Relaxed crystal structures

Mg3BeTe4 (P-43m), relaxed in r2SCAN:
{"group": "P-43m", "cell": {"a": 6.265}, "sites": [["Be", "1a", 0, 0, 0], ["Mg", "3c", 0, 0.5, 0.5], ["Te", "4e", 0.2308, 0.2308, 0.2308]]}
